Relaxed structures from a DFT study of a free-standing 1.54 nm diameter [2-1-10] nanowire of WC (P-6m2); 52 atoms per repeat

They can include metastable forms, forms that only their symmetry keeps from distorting, and reference structures, such as a clean host or a free molecule. Many lattices were held, and may come from another functional.

A wire (26 C and 26 W atoms), relaxed in PBEsol:
52
Lattice="2.9164 0 0 0 25.7 0 0 -12.85 22.2569" pbc="T F F"
W 0 3.583 4.813
W 0 6.425 4.788
W 0 9.267 4.813
C 1.458 2.298 5.572
C 1.458 5.031 5.55
C 1.458 7.819 5.55
C 1.458 10.552 5.572
W 1.458 0.93 7.071
W 1.458 11.92 7.071
W 1.458 3.644 7.224
W 1.458 6.425 7.228
W 1.458 9.205 7.224
C 0 2.19 8.012
C 0 10.66 8.012
C 0 5.027 8.063
C 0 7.823 8.063
W 0 0.741 9.63
W 0 12.109 9.63
W 0 3.589 9.718
W 0 6.425 9.728
W 0 9.261 9.718
C 1.458 -0.377 10.474
C 1.458 2.181 10.538
C 1.458 5.006 10.546
C 1.458 7.844 10.546
C 1.458 10.669 10.538
C 1.458 13.227 10.474
W 1.458 0.685 12.213
W 1.458 3.572 12.207
W 1.458 6.425 12.212
W 1.458 9.278 12.207
W 1.458 12.165 12.213
C 0 5.013 13.023
C 0 7.837 13.023
C 0 10.681 13.05
C 0 2.169 13.05
C 0 -0.354 13.27
C 0 13.203 13.27
W 0 3.613 14.677
W 0 6.425 14.704
W 0 9.237 14.677
W 0 0.878 14.771
W 0 11.972 14.771
C 1.458 2.21 15.549
C 1.458 5.014 15.513
C 1.458 7.836 15.513
C 1.458 10.64 15.549
W 1.458 3.683 17.111
W 1.458 9.167 17.111
W 1.458 6.425 17.225
C 0 4.934 17.802
C 0 7.916 17.802

A wire (26 C and 26 W atoms), relaxed in r2SCAN:
52
Lattice="2.9164 0 0 0 25.7 0 0 -12.85 22.2569" pbc="T F F"
W 0 3.565 4.781
W 0 6.425 4.755
W 0 9.285 4.781
C 1.458 2.279 5.536
C 1.458 5.025 5.515
C 1.458 7.825 5.515
C 1.458 10.571 5.536
W 1.458 0.903 7.029
W 1.458 11.947 7.029
W 1.458 3.629 7.198
W 1.458 6.425 7.203
W 1.458 9.221 7.198
C 0 2.161 7.997
C 0 5.018 8.042
C 0 7.832 8.042
C 0 10.689 7.997
W 0 0.71 9.625
W 0 12.14 9.625
W 0 3.575 9.709
W 0 6.425 9.716
W 0 9.275 9.709
C 1.458 -0.402 10.468
C 1.458 2.169 10.537
C 1.458 4.999 10.542
C 1.458 7.851 10.542
C 1.458 10.681 10.537
C 1.458 13.252 10.468
W 1.458 0.654 12.219
W 1.458 3.56 12.212
W 1.458 6.425 12.214
W 1.458 9.29 12.212
W 1.458 12.196 12.219
C 0 5.007 13.034
C 0 7.843 13.034
C 0 2.149 13.061
C 0 10.701 13.061
C 0 -0.38 13.294
C 0 13.23 13.294
W 0 3.599 14.696
W 0 6.425 14.722
W 0 9.251 14.696
W 0 0.852 14.79
W 0 11.998 14.79
C 1.458 5.008 15.537
C 1.458 7.842 15.537
C 1.458 2.187 15.595
C 1.458 10.663 15.595
W 1.458 3.678 17.139
W 1.458 9.172 17.139
W 1.458 6.425 17.259
C 0 4.924 17.846
C 0 7.925 17.846

A wire (26 C and 26 W atoms, net moment 0.8 μB), relaxed in r2SCAN:
52
Lattice="2.9164 0 0 0 25.7 0 0 -12.85 22.2569" pbc="T F F"
W 0 3.566 4.774
W 0 6.426 4.752
W 0 9.284 4.774
C 1.458 2.284 5.537
C 1.458 5.023 5.511
C 1.458 7.826 5.512
C 1.458 10.566 5.538
W 1.458 0.903 7.021
W 1.458 11.947 7.022
W 1.458 3.629 7.198
W 1.458 6.425 7.201
W 1.458 9.221 7.198
C 0 2.163 7.998
C 0 5.019 8.041
C 0 7.831 8.042
C 0 10.687 7.998
W 0 0.714 9.627
W 0 12.137 9.627
W 0 3.575 9.708
W 0 6.425 9.716
W 0 9.275 9.708
C 1.458 -0.397 10.464
C 1.458 2.169 10.541
C 1.458 4.999 10.543
C 1.458 7.851 10.543
C 1.458 10.681 10.541
C 1.458 13.247 10.463
W 1.458 0.654 12.225
W 1.458 3.561 12.214
W 1.458 6.425 12.215
W 1.458 9.289 12.214
W 1.458 12.196 12.225
C 0 5.007 13.035
C 0 7.843 13.036
C 0 2.153 13.069
C 0 10.696 13.069
C 0 -0.374 13.278
C 0 13.222 13.277
W 0 3.601 14.699
W 0 6.425 14.724
W 0 9.249 14.699
W 0 0.855 14.794
W 0 11.995 14.795
C 1.458 5.01 15.542
C 1.458 7.84 15.542
C 1.458 2.193 15.59
C 1.458 10.657 15.588
W 1.458 3.68 17.146
W 1.458 9.171 17.146
W 1.458 6.425 17.261
C 0 4.925 17.849
C 0 7.925 17.849
